Relaxed crystal structures

La5InSe4 (I4/m), relaxed in PBEsol:
{"group": "I4/m", "cell": {"a": 9.678, "c": 6.101}, "sites": [["La", "2a", 0, 0, 0], ["La", "8h", 0.1906, 0.3974, 0], ["In", "2b", 0, 0, 0.5], ["Se", "8h", 0.1035, 0.7003, 0]]}

InTa2Se4 (P63/mmc), relaxed in r2SCAN+rVV10:
{"group": "P6_3/mmc", "cell": {"a": 3.464, "c": 29.684}, "sites": [["In", "2b", 0, 0, 0.25], ["Ta", "4e", 0, 0, 0.1069], ["Se", "4f", "1/3", "2/3", 0.0518], ["Se", "4f", "1/3", "2/3", 0.1632]]}
